Relaxed point defects in AlFe2Pt3 (Cmmm)

Each is one defect in a periodic cell, named by the atoms that it adds and removes. Nearby atoms may have rearranged, and its site needn't be the most stable one. Unless it was free, the lattice is the bulk crystal's, which may come from another functional.

One Fe vacancy (Al12Fe23Pt36, net moment 3.6 μB), relaxed in r2SCAN:
71
Lattice="-2.0355 -5.94 7.2088 7.9043 0.0798 7.2088 4.0711 11.8801 7.2088" pbc="T T T"
Al 3.932 0.042 3.612
Fe 1.918 2.068 3.591
Pt 1.954 0.014 5.417
Pt 5.923 0.068 5.417
Pt 3.941 1.994 5.416
Pt 2.033 3.974 5.408
Pt 4.009 5.957 5.405
Pt -0.027 -1.965 5.455
Fe -0.08 -3.889 7.207
Fe 2.008 -2.023 7.208
Al 3.949 0.039 7.205
Al 7.89 0.083 7.208
Fe 1.918 2.059 7.212
Fe 5.905 2.163 7.205
Fe 4.072 3.927 7.207
Fe 3.971 7.995 7.206
Pt 1.91 -3.953 9.002
Pt -0.029 -1.972 8.96
Pt 3.951 -1.921 9.014
Pt 1.957 0.01 8.991
Pt 5.921 0.065 8.994
Pt 3.943 1.995 8.995
Pt 7.904 2.062 8.95
Pt 2.039 3.985 9.014
Pt 5.994 4.027 9.024
Pt 4.01 5.963 9.013
Pt 7.952 5.991 9.047
Pt 5.976 7.932 9.01
Pt 4.065 9.922 9.01
Fe 3.849 -3.834 10.826
Fe 2.002 -2.039 10.802
Fe 5.975 -1.993 10.829
Al 0.008 -0.02 10.805
Al 3.931 0.043 10.796
Al 7.902 0.102 10.782
Fe 1.925 2.064 10.806
Fe 5.886 2.102 10.797
Fe 4.052 3.908 10.808
Fe 8.009 3.934 10.794
Al 5.97 5.98 10.82
Fe 3.958 8.015 10.832
Fe 7.91 8.044 10.815
Fe 6.063 9.848 10.828
Pt 3.957 -1.912 12.594
Pt 5.92 0.053 12.566
Pt 3.942 1.989 12.614
Pt 7.896 2.026 12.621
Pt 2.035 3.985 12.615
Pt 5.989 4.01 12.609
Pt 4.013 5.958 12.637
Pt 7.964 5.99 12.599
Pt 5.981 7.93 12.628
Pt 9.932 7.972 12.611
Pt 8.018 9.962 12.614
Pt 5.871 -3.873 12.672
Al 4.02 -0.023 14.414
Al 7.799 0.024 14.416
Fe 5.877 2.081 14.417
Fe 4.055 3.9 14.417
Fe 8 3.947 14.422
Al 6.024 5.946 14.421
Al 9.934 6.013 14.417
Fe 7.922 8.04 14.42
Fe 10.039 9.885 14.414
Pt 7.892 2.026 16.216
Pt 5.984 4.014 16.231
Pt 4.008 5.957 16.202
Pt 7.968 5.996 16.243
Pt 9.936 7.976 16.222
Fe 8.008 3.951 18.022
Al 9.945 6.054 18.059
